Relaxed structures: Cmcm ZrGe2(010) on P42/nmc ZrO2(101)

5 cells of ZrGe2(010) on 3 of ZrO2(101), with [001] along [010]; the film is strained by −0.4% and −4.4% in the plane and +2.2% along its normal. The learned potential PET-MAD placed the film on the substrate, for up to three pairs of terminations. DFT then relaxed up to 6 Å on each side of the interface, with the rest of the substrate held and the rest of the film rigid, and the same atoms of each slab alone.

The interface (40 Ge, 84 O and 62 Zr atoms), relaxed in r2SCAN+rVV10:
186
Lattice="3.5958 0 0 0 18.9695 0 0 0 48" pbc="T T F"
O 1.778 5.756 6.577
O 1.778 12.079 6.577
O 1.778 18.402 6.577
O 0.002 2.259 6.792
O 0.002 8.582 6.792
O 0.002 14.905 6.792
Zr 1.793 1.315 7.406
Zr 1.793 7.638 7.406
Zr 1.793 13.961 7.406
Zr 0.019 4.576 7.523
Zr 0.019 10.899 7.523
Zr 0.019 17.222 7.523
O 1.805 3.701 8.095
O 1.805 10.024 8.095
O 1.805 16.347 8.095
O 3.587 0.112 8.354
O 3.587 6.436 8.354
O 3.587 12.759 8.354
O 1.793 1.536 9.49
O 1.793 7.86 9.49
O 1.793 14.183 9.49
O 0.005 4.298 9.758
O 0.005 10.621 9.758
O 0.005 16.944 9.758
Zr 0.002 0.289 10.405
Zr 1.799 3.415 10.351
Zr 0.002 6.612 10.405
Zr 1.799 9.738 10.351
Zr 0.002 12.935 10.405
Zr 1.799 16.061 10.351
O 1.799 5.743 10.977
O 1.799 12.066 10.977
O 1.799 18.39 10.977
O 3.595 2.171 11.257
O 3.595 8.495 11.257
O 3.595 14.818 11.257
O 1.798 3.611 12.44
O 1.798 9.934 12.44
O 1.798 16.257 12.44
O 0 0.022 12.735
O 0 6.346 12.735
O 0 12.669 12.735
Zr 0 2.328 13.327
Zr 1.798 5.489 13.327
Zr 0 8.651 13.327
Zr 1.798 11.812 13.327
Zr 0 14.974 13.327
Zr 1.798 18.136 13.327
O 1.798 1.471 13.919
O 1.798 7.795 13.919
O 1.798 14.118 13.919
O 0 4.206 14.214
O 0 10.53 14.214
O 0 16.853 14.214
O 1.798 5.655 15.398
O 1.798 11.979 15.398
O 1.798 18.302 15.398
O 0 2.067 15.693
O 0 8.39 15.693
O 0 14.714 15.693
Zr 1.798 1.211 16.285
Zr 0 4.372 16.285
Zr 1.798 7.534 16.285
Zr 0 10.696 16.285
Zr 1.798 13.857 16.285
Zr 0 17.019 16.285
O 1.798 3.516 16.877
O 1.798 9.839 16.877
O 1.798 16.163 16.877
O 0 6.251 17.172
O 0 12.575 17.172
O 0 18.898 17.172
O 1.798 1.377 18.356
O 1.798 7.7 18.356
O 1.798 14.023 18.356
O 0 4.112 18.651
O 0 10.435 18.651
O 0 16.759 18.651
Zr 0 0.094 19.243
Zr 1.798 3.256 19.243
Zr 0 6.417 19.243
Zr 1.798 9.579 19.243
Zr 0 12.741 19.243
Zr 1.798 15.902 19.243
O 1.798 5.561 19.835
O 1.798 11.884 19.835
O 1.798 18.207 19.835
O 0 1.973 20.13
O 0 8.296 20.13
O 0 14.619 20.13
O 1.749 3.42 21.316
O 1.799 9.757 21.346
O 1.774 16.102 21.314
O 0.051 6.044 21.635
O 3.561 12.434 21.62
O 0.006 18.851 21.581
Zr 3.567 14.856 22.15
Zr 0.051 2.076 22.178
Zr 1.863 5.251 22.223
Zr 0.114 8.481 22.222
Zr 1.793 18.036 22.243
Zr 1.736 11.651 22.264
O 1.77 13.928 22.713
O 1.846 1.274 22.781
O 1.922 7.543 22.779
O 3.544 16.78 23.004
O 0.022 10.291 23.209
O 3.438 3.823 23.264
O 1.538 5.376 24.279
O 1.536 11.943 24.349
O 3.54 14.624 24.309
O 1.683 18.178 24.334
O 0.214 8.161 24.504
O 0.202 1.695 24.88
Zr 1.771 13.852 25.015
Zr 3.551 16.767 25.04
Zr 2.144 7.161 25.106
Zr 0.25 4.003 25.28
Zr 0.755 10.19 25.262
Zr 2.067 0.937 25.553
O 1.722 15.91 25.643
O 2.055 3.186 26.085
O 3.202 5.771 26.222
O 2.723 10.592 26.198
O 3.226 18.291 26.335
O 3.154 13.533 26.498
Ge 1.142 8.312 27.355
Zr 2.915 6.561 28.306
Zr 2.746 2.831 28.387
Zr 2.89 10.089 28.359
Zr 2.927 13.96 28.416
Zr 2.87 17.949 28.385
Ge 1.018 0.931 28.533
Ge 1.083 15.97 28.841
Ge 1.098 12.006 29.04
Ge 1.037 4.7 29.078
Ge 2.868 8.351 30.459
Ge 2.811 0.823 30.552
Ge 2.872 15.972 30.735
Ge 2.882 12.12 30.834
Ge 2.841 4.612 30.853
Zr 1.037 2.687 31.529
Zr 1.052 6.535 31.542
Zr 1.073 10.189 31.524
Zr 1.072 14.065 31.545
Zr 1.045 17.872 31.523
Ge 1.058 0.788 33.719
Ge 1.058 4.582 33.719
Ge 1.058 8.376 33.719
Ge 1.058 12.17 33.719
Ge 1.058 15.963 33.719
Ge 2.856 2.684 33.754
Ge 2.856 6.478 33.754
Ge 2.856 10.272 33.754
Ge 2.856 14.066 33.754
Ge 2.856 17.86 33.754
Zr 2.855 0.788 35.942
Zr 2.855 4.582 35.942
Zr 2.855 8.376 35.942
Zr 2.855 12.169 35.942
Zr 2.855 15.963 35.942
Ge 1.057 2.684 36.719
Ge 1.057 6.478 36.719
Ge 1.057 10.272 36.719
Ge 1.057 14.066 36.719
Ge 1.057 17.86 36.719
Ge 2.852 2.678 38.552
Ge 2.852 6.472 38.552
Ge 2.852 10.266 38.552
Ge 2.852 14.06 38.552
Ge 2.852 17.854 38.552
Zr 1.055 0.781 39.139
Zr 1.055 4.575 39.139
Zr 1.055 8.369 39.139
Zr 1.055 12.163 39.139
Zr 1.055 15.957 39.139
Ge 1.055 2.686 41.412
Ge 1.055 6.48 41.412
Ge 1.055 10.274 41.412
Ge 1.055 14.068 41.412
Ge 1.055 17.861 41.412
Ge 2.852 0.785 41.51
Ge 2.852 4.579 41.51
Ge 2.852 8.373 41.51
Ge 2.852 12.167 41.51
Ge 2.852 15.961 41.51

The strained slab of Cmcm ZrGe2(010) alone (40 Ge and 20 Zr atoms), relaxed in r2SCAN+rVV10:
60
Lattice="3.5958 0 0 0 18.9695 0 0 0 25.92" pbc="T T F"
Ge 1.048 0.791 6.335
Ge 1.048 4.585 6.335
Ge 1.048 8.379 6.335
Ge 1.048 12.173 6.335
Ge 1.048 15.967 6.335
Zr 2.846 2.688 6.454
Zr 2.846 6.482 6.454
Zr 2.846 10.276 6.454
Zr 2.846 14.07 6.454
Zr 2.846 17.864 6.454
Ge 2.845 0.791 8.524
Ge 2.845 4.585 8.524
Ge 2.845 8.379 8.524
Ge 2.845 12.173 8.524
Ge 2.845 15.967 8.524
Zr 1.047 2.688 9.451
Zr 1.047 6.482 9.451
Zr 1.047 10.276 9.451
Zr 1.047 14.07 9.451
Zr 1.047 17.864 9.451
Ge 1.047 0.792 11.62
Ge 1.047 4.586 11.62
Ge 1.047 8.379 11.62
Ge 1.047 12.173 11.62
Ge 1.047 15.967 11.62
Ge 2.845 2.688 11.655
Ge 2.845 6.482 11.655
Ge 2.845 10.276 11.655
Ge 2.845 14.07 11.655
Ge 2.845 17.864 11.655
Zr 2.844 0.791 13.843
Zr 2.844 4.585 13.843
Zr 2.844 8.379 13.843
Zr 2.844 12.173 13.843
Zr 2.844 15.967 13.843
Ge 1.046 2.688 14.62
Ge 1.046 6.482 14.62
Ge 1.046 10.276 14.62
Ge 1.046 14.07 14.62
Ge 1.046 17.864 14.62
Ge 2.841 2.682 16.453
Ge 2.841 6.476 16.453
Ge 2.841 10.27 16.453
Ge 2.841 14.063 16.453
Ge 2.841 17.857 16.453
Zr 1.044 0.785 17.041
Zr 1.044 4.579 17.041
Zr 1.044 8.373 17.041
Zr 1.044 12.167 17.041
Zr 1.044 15.961 17.041
Ge 1.044 2.69 19.313
Ge 1.044 6.484 19.313
Ge 1.044 10.277 19.313
Ge 1.044 14.071 19.313
Ge 1.044 17.865 19.313
Ge 2.841 0.789 19.411
Ge 2.841 4.583 19.411
Ge 2.841 8.377 19.411
Ge 2.841 12.17 19.411
Ge 2.841 15.964 19.411

The interface (40 Ge, 84 O and 62 Zr atoms), relaxed in r2SCAN+rVV10:
186
Lattice="3.5958 0 0 0 18.9695 0 0 0 50.4" pbc="T T F"
O 1.778 5.756 7.675
O 1.778 12.079 7.675
O 1.778 18.402 7.675
O 0.002 2.259 7.89
O 0.002 8.582 7.89
O 0.002 14.905 7.89
Zr 1.793 1.315 8.504
Zr 1.793 7.638 8.504
Zr 1.793 13.961 8.504
Zr 0.019 4.576 8.621
Zr 0.019 10.899 8.621
Zr 0.019 17.222 8.621
O 1.805 3.701 9.193
O 1.805 10.024 9.193
O 1.805 16.347 9.193
O 3.587 0.112 9.452
O 3.587 6.436 9.452
O 3.587 12.759 9.452
O 1.793 1.536 10.589
O 1.793 7.86 10.589
O 1.793 14.183 10.589
O 0.005 4.298 10.857
O 0.005 10.621 10.857
O 0.005 16.944 10.857
Zr 1.799 3.415 11.449
Zr 1.799 9.738 11.449
Zr 1.799 16.061 11.449
Zr 0.002 0.289 11.503
Zr 0.002 6.612 11.503
Zr 0.002 12.935 11.503
O 1.799 5.743 12.075
O 1.799 12.066 12.075
O 1.799 18.39 12.075
O 3.595 2.171 12.355
O 3.595 8.495 12.355
O 3.595 14.818 12.355
O 1.798 3.611 13.539
O 1.798 9.934 13.539
O 1.798 16.257 13.539
O 0 0.022 13.833
O 0 6.346 13.833
O 0 12.669 13.833
Zr 0 2.328 14.425
Zr 1.798 5.489 14.425
Zr 0 8.651 14.425
Zr 1.798 11.812 14.425
Zr 0 14.974 14.425
Zr 1.798 18.136 14.425
O 1.798 1.471 15.018
O 1.798 7.795 15.018
O 1.798 14.118 15.018
O 0 4.206 15.312
O 0 10.53 15.312
O 0 16.853 15.312
O 1.798 5.655 16.496
O 1.798 11.979 16.496
O 1.798 18.302 16.496
O 0 2.067 16.791
O 0 8.39 16.791
O 0 14.714 16.791
Zr 1.798 1.211 17.383
Zr 0 4.372 17.383
Zr 1.798 7.534 17.383
Zr 0 10.696 17.383
Zr 1.798 13.857 17.383
Zr 0 17.019 17.383
O 1.798 3.516 17.975
O 1.798 9.839 17.975
O 1.798 16.163 17.975
O 0 6.251 18.27
O 0 12.575 18.27
O 0 18.898 18.27
O 1.798 1.377 19.454
O 1.798 7.7 19.454
O 1.798 14.023 19.454
O 0 4.112 19.749
O 0 10.435 19.749
O 0 16.759 19.749
Zr 0 0.094 20.341
Zr 1.798 3.256 20.341
Zr 0 6.417 20.341
Zr 1.798 9.579 20.341
Zr 0 12.741 20.341
Zr 1.798 15.902 20.341
O 1.798 5.561 20.933
O 1.798 11.884 20.933
O 1.798 18.207 20.933
O 0 1.973 21.228
O 0 8.296 21.228
O 0 14.619 21.228
O 1.728 3.45 22.426
O 1.837 9.742 22.408
O 1.819 16.065 22.402
O 0.007 6.16 22.712
O 0.021 12.428 22.701
O 3.568 18.821 22.723
Zr 3.507 2.194 23.284
Zr 0.077 8.419 23.284
Zr 1.818 11.613 23.307
Zr 0.014 14.742 23.298
Zr 1.772 17.922 23.272
Zr 1.797 5.364 23.371
O 1.813 13.881 23.823
O 1.706 1.34 23.916
O 1.875 7.597 23.875
O 3.431 4.06 24.229
O 0.099 10.278 24.221
O 0.053 16.633 24.167
O 1.876 18.168 25.323
O 1.549 5.541 25.436
O 1.922 11.769 25.381
O 0.021 14.266 25.537
O 3.476 1.893 25.604
O 0.147 8.096 25.766
Zr 1.647 1.075 26.126
Zr 0.211 10.441 26.239
Zr 0.091 16.828 26.209
Zr 3.408 4.173 26.283
Zr 1.764 13.669 26.262
O 1.881 15.876 26.417
Zr 1.988 7.373 26.5
O 1.637 3.225 26.831
O 2.015 9.65 26.968
O 0.155 18.745 27.138
O 0.253 12.252 27.275
O 2.872 5.759 27.504
Ge 0.506 15.312 28.92
Ge 0.559 0.1 29.019
Ge 0.631 7.819 29.083
Ge 0.52 11.726 29.131
Ge 0.636 3.886 29.537
Zr 2.455 5.888 29.733
Zr 2.369 9.707 29.825
Zr 2.387 1.978 30.003
Zr 2.373 17.165 30.025
Zr 2.31 13.549 30.061
Ge 0.574 5.863 32.11
Ge 2.375 7.768 32.069
Ge 0.57 9.67 32.113
Ge 2.354 11.557 32.139
Ge 2.36 0.131 32.158
Ge 0.573 2.026 32.2
Ge 2.377 3.96 32.152
Ge 0.541 13.454 32.221
Ge 2.355 15.345 32.191
Ge 0.559 17.22 32.193
Zr 0.562 0.16 34.376
Zr 0.562 3.954 34.376
Zr 0.562 7.748 34.376
Zr 0.562 11.542 34.376
Zr 0.562 15.335 34.376
Ge 2.359 2.057 35.153
Ge 2.359 5.851 35.153
Ge 2.359 9.644 35.153
Ge 2.359 13.438 35.153
Ge 2.359 17.232 35.153
Ge 0.562 2.057 36.916
Ge 0.562 5.851 36.916
Ge 0.562 9.645 36.916
Ge 0.562 13.439 36.916
Ge 0.562 17.233 36.916
Zr 2.36 0.16 37.694
Zr 2.36 3.954 37.694
Zr 2.36 7.748 37.694
Zr 2.36 11.542 37.694
Zr 2.36 15.336 37.694
Ge 0.562 0.159 39.933
Ge 2.359 2.057 39.873
Ge 0.562 3.953 39.933
Ge 2.359 5.851 39.873
Ge 0.562 7.747 39.933
Ge 2.359 9.645 39.873
Ge 0.562 11.541 39.933
Ge 2.359 13.438 39.873
Ge 0.562 15.335 39.933
Ge 2.359 17.232 39.873
Zr 0.558 2.056 42.08
Zr 0.558 5.85 42.08
Zr 0.558 9.644 42.08
Zr 0.558 13.438 42.08
Zr 0.558 17.231 42.08
Ge 2.358 0.157 42.863
Ge 2.358 3.951 42.863
Ge 2.358 7.745 42.863
Ge 2.358 11.539 42.863
Ge 2.358 15.333 42.863

The strained slab of Cmcm ZrGe2(010) alone (40 Ge and 20 Zr atoms), relaxed in r2SCAN+rVV10:
60
Lattice="3.5958 0 0 0 18.9695 0 0 0 26.88" pbc="T T F"
Ge 0.577 0.269 6.735
Ge 0.577 4.062 6.741
Ge 0.577 7.857 6.738
Ge 0.577 11.65 6.739
Ge 0.577 15.445 6.74
Zr 2.375 2.166 7.437
Zr 2.375 5.96 7.436
Zr 2.375 9.753 7.439
Zr 2.375 13.547 7.436
Zr 2.375 17.341 7.438
Ge 2.375 0.269 9.629
Ge 0.577 2.166 9.65
Ge 2.375 4.063 9.63
Ge 0.577 5.96 9.65
Ge 2.375 7.857 9.629
Ge 2.375 11.65 9.629
Ge 0.577 13.547 9.65
Ge 2.375 15.444 9.63
Ge 0.577 17.341 9.65
Ge 0.577 9.753 9.65
Zr 0.577 0.269 11.842
Zr 0.577 4.063 11.842
Zr 0.577 7.856 11.842
Zr 0.577 11.65 11.842
Zr 0.577 15.444 11.842
Ge 2.375 2.165 12.619
Ge 2.375 5.959 12.619
Ge 2.375 9.753 12.619
Ge 2.375 13.547 12.619
Ge 2.375 17.341 12.619
Ge 0.577 2.166 14.382
Ge 0.577 5.96 14.382
Ge 0.577 9.754 14.382
Ge 0.577 13.547 14.382
Ge 0.577 17.341 14.382
Zr 2.376 0.269 15.16
Zr 2.376 4.063 15.16
Zr 2.376 7.857 15.16
Zr 2.376 11.65 15.16
Zr 2.376 15.444 15.16
Ge 2.375 2.166 17.339
Ge 2.375 5.959 17.339
Ge 2.375 9.753 17.339
Ge 2.375 13.547 17.339
Ge 2.375 17.341 17.339
Ge 0.578 0.268 17.399
Ge 0.578 4.062 17.399
Ge 0.578 7.856 17.399
Ge 0.578 11.65 17.399
Ge 0.578 15.444 17.399
Zr 0.574 2.164 19.546
Zr 0.574 5.958 19.546
Zr 0.574 9.752 19.546
Zr 0.574 13.546 19.546
Zr 0.574 17.34 19.546
Ge 2.374 0.266 20.329
Ge 2.374 4.06 20.329
Ge 2.374 7.854 20.329
Ge 2.374 11.648 20.329
Ge 2.374 15.441 20.329

The interface (40 Ge, 84 O and 62 Zr atoms), relaxed in r2SCAN+rVV10:
186
Lattice="3.5958 0 0 0 18.9695 0 0 0 48" pbc="T T F"
O 1.778 5.756 6.78
O 1.778 12.079 6.78
O 1.778 18.402 6.78
O 0.002 2.259 6.995
O 0.002 8.582 6.995
O 0.002 14.905 6.995
Zr 1.793 1.315 7.609
Zr 1.793 7.638 7.609
Zr 1.793 13.961 7.609
Zr 0.019 4.576 7.726
Zr 0.019 10.899 7.726
Zr 0.019 17.222 7.726
O 1.805 3.701 8.298
O 1.805 10.024 8.298
O 1.805 16.347 8.298
O 3.587 0.112 8.557
O 3.587 6.436 8.557
O 3.587 12.759 8.557
O 1.793 1.536 9.694
O 1.793 7.86 9.694
O 1.793 14.183 9.694
O 0.005 4.298 9.961
O 0.005 10.621 9.961
O 0.005 16.944 9.961
Zr 0.002 0.289 10.608
Zr 1.799 3.415 10.554
Zr 0.002 6.612 10.608
Zr 1.799 9.738 10.554
Zr 0.002 12.935 10.608
Zr 1.799 16.061 10.554
O 1.799 5.743 11.181
O 1.799 12.066 11.181
O 1.799 18.39 11.181
O 3.595 2.171 11.46
O 3.595 8.495 11.46
O 3.595 14.818 11.46
O 1.798 3.611 12.643
O 1.798 9.934 12.643
O 1.798 16.257 12.643
O 0 0.022 12.938
O 0 6.346 12.938
O 0 12.669 12.938
Zr 0 2.328 13.53
Zr 1.798 5.489 13.53
Zr 0 8.651 13.53
Zr 1.798 11.812 13.53
Zr 0 14.974 13.53
Zr 1.798 18.136 13.53
O 1.798 1.471 14.122
O 1.798 7.795 14.122
O 1.798 14.118 14.122
O 0 4.206 14.417
O 0 10.53 14.417
O 0 16.853 14.417
O 1.798 5.655 15.601
O 1.798 11.979 15.601
O 1.798 18.302 15.601
O 0 2.067 15.896
O 0 8.39 15.896
O 0 14.714 15.896
Zr 1.798 1.211 16.488
Zr 0 4.372 16.488
Zr 1.798 7.534 16.488
Zr 0 10.696 16.488
Zr 1.798 13.857 16.488
Zr 0 17.019 16.488
O 1.798 3.516 17.08
O 1.798 9.839 17.08
O 1.798 16.163 17.08
O 0 6.251 17.375
O 0 12.575 17.375
O 0 18.898 17.375
O 1.798 1.377 18.559
O 1.798 7.7 18.559
O 1.798 14.023 18.559
O 0 4.112 18.854
O 0 10.435 18.854
O 0 16.759 18.854
Zr 0 0.094 19.446
Zr 1.798 3.256 19.446
Zr 0 6.417 19.446
Zr 1.798 9.579 19.446
Zr 0 12.741 19.446
Zr 1.798 15.902 19.446
O 1.798 5.561 20.038
O 1.798 11.884 20.038
O 1.798 18.207 20.038
O 0 1.973 20.333
O 0 8.296 20.333
O 0 14.619 20.333
O 1.798 3.399 21.491
O 1.798 9.739 21.514
O 1.798 16.094 21.56
O 3.595 12.488 21.733
O 0 6.213 21.813
O 0 18.727 21.879
Zr 1.798 5.262 22.314
Zr 0 2.096 22.401
Zr 0.001 8.525 22.386
Zr 1.797 11.702 22.363
Zr 3.595 14.77 22.435
Zr 1.798 17.923 22.531
O 1.798 13.86 22.876
O 1.798 1.245 22.965
O 1.798 7.685 23.088
O 0 4.017 23.188
O 0 10.462 23.183
O 0 16.603 23.475
O 1.798 5.482 24.343
O 1.797 11.69 24.546
O 0 1.792 24.648
O 1.798 18.181 24.647
O 3.595 14.029 24.682
O 0 8.503 24.754
Zr 0 4.312 25.243
Zr 3.595 10.521 25.212
Zr 1.798 7.293 25.253
Zr 1.798 1.19 25.382
Zr 1.797 13.655 25.522
Zr 3.592 16.915 25.54
O 1.798 3.337 25.6
O 1.797 15.775 25.576
O 0 6.286 25.816
O 1.797 9.736 26.319
O 3.595 0.008 26.472
O 3.595 12.144 26.543
Ge 0 4.118 28.232
Ge 1.798 9.691 28.237
Ge 0 0.354 28.319
Ge 1.798 2.176 28.339
Ge 3.595 11.744 28.346
Ge 3.595 15.548 28.309
Ge 1.798 6.026 28.417
Ge 0 7.829 28.439
Ge 1.797 13.752 28.397
Ge 1.797 17.322 28.413
Zr 1.797 11.733 30.448
Zr 1.798 4.058 30.54
Zr 1.797 0.264 30.578
Zr 1.797 15.486 30.604
Zr 1.798 7.899 30.699
Ge 3.595 2.165 31.311
Ge 3.595 5.964 31.299
Ge 3.595 9.838 31.292
Ge 3.595 13.578 31.334
Ge 3.595 17.368 31.331
Ge 1.797 2.201 33.088
Ge 1.797 5.995 33.088
Ge 1.797 9.789 33.088
Ge 1.797 13.583 33.088
Ge 1.797 17.377 33.088
Zr 0 0.304 33.866
Zr 0 4.098 33.866
Zr 0 7.892 33.866
Zr 0 11.686 33.866
Zr 0 15.48 33.866
Ge 1.798 0.304 36.088
Ge 0 2.201 36.054
Ge 1.798 4.098 36.088
Ge 0 5.995 36.054
Ge 1.798 7.891 36.088
Ge 0 9.789 36.054
Ge 1.798 11.685 36.088
Ge 0 13.583 36.054
Ge 1.798 15.479 36.088
Ge 0 17.377 36.054
Zr 1.797 2.198 38.25
Zr 1.797 5.992 38.25
Zr 1.797 9.786 38.25
Zr 1.797 13.579 38.25
Zr 1.797 17.373 38.25
Ge 3.594 0.302 39.095
Ge 3.594 4.096 39.095
Ge 3.594 7.889 39.095
Ge 3.594 11.683 39.095
Ge 3.594 15.477 39.095
Zr 3.592 2.198 41.114
Zr 3.592 5.992 41.114
Zr 3.592 9.786 41.114
Zr 3.592 13.58 41.114
Zr 3.592 17.374 41.114
Ge 1.797 0.3 41.195
Ge 1.797 4.094 41.195
Ge 1.797 7.888 41.195
Ge 1.797 11.682 41.195
Ge 1.797 15.476 41.195

The strained slab of Cmcm ZrGe2(010) alone (40 Ge and 20 Zr atoms), relaxed in r2SCAN+rVV10:
60
Lattice="3.5958 0 0 0 18.9695 0 0 0 25.92" pbc="T T F"
Ge 0 0.236 6.476
Ge 0 4.03 6.476
Ge 0 7.824 6.476
Ge 0 11.617 6.476
Ge 0 15.411 6.476
Ge 1.798 2.133 6.592
Ge 1.798 5.927 6.592
Ge 1.798 9.721 6.592
Ge 1.798 13.515 6.592
Ge 1.798 17.308 6.592
Zr 1.798 0.236 8.915
Zr 1.798 4.03 8.915
Zr 1.798 7.824 8.915
Zr 1.798 11.618 8.915
Zr 1.798 15.412 8.915
Ge 3.595 2.133 9.466
Ge 3.595 5.927 9.466
Ge 3.595 9.721 9.466
Ge 3.595 13.515 9.466
Ge 3.595 17.309 9.466
Ge 1.796 2.133 11.303
Ge 1.796 5.927 11.303
Ge 1.796 9.721 11.303
Ge 1.796 13.514 11.303
Ge 1.796 17.308 11.303
Zr 3.595 0.236 12.081
Zr 3.595 4.03 12.081
Zr 3.595 7.824 12.081
Zr 3.595 11.617 12.081
Zr 3.595 15.411 12.081
Ge 1.797 0.235 14.303
Ge 3.595 2.133 14.269
Ge 1.797 4.029 14.303
Ge 3.595 5.927 14.269
Ge 1.797 7.823 14.303
Ge 3.595 9.721 14.269
Ge 1.797 11.617 14.303
Ge 3.595 13.514 14.269
Ge 1.797 15.411 14.303
Ge 3.595 17.308 14.269
Zr 1.796 2.129 16.465
Zr 1.796 5.923 16.465
Zr 1.796 9.717 16.465
Zr 1.796 13.511 16.465
Zr 1.796 17.305 16.465
Ge 3.593 0.233 17.31
Ge 3.593 4.027 17.31
Ge 3.593 7.821 17.31
Ge 3.593 11.615 17.31
Ge 3.593 15.409 17.31
Zr 3.591 2.13 19.33
Zr 3.591 5.924 19.33
Zr 3.591 9.718 19.33
Zr 3.591 13.511 19.33
Zr 3.591 17.305 19.33
Ge 1.796 0.232 19.41
Ge 1.796 4.026 19.41
Ge 1.796 7.819 19.41
Ge 1.796 11.613 19.41
Ge 1.796 15.407 19.41
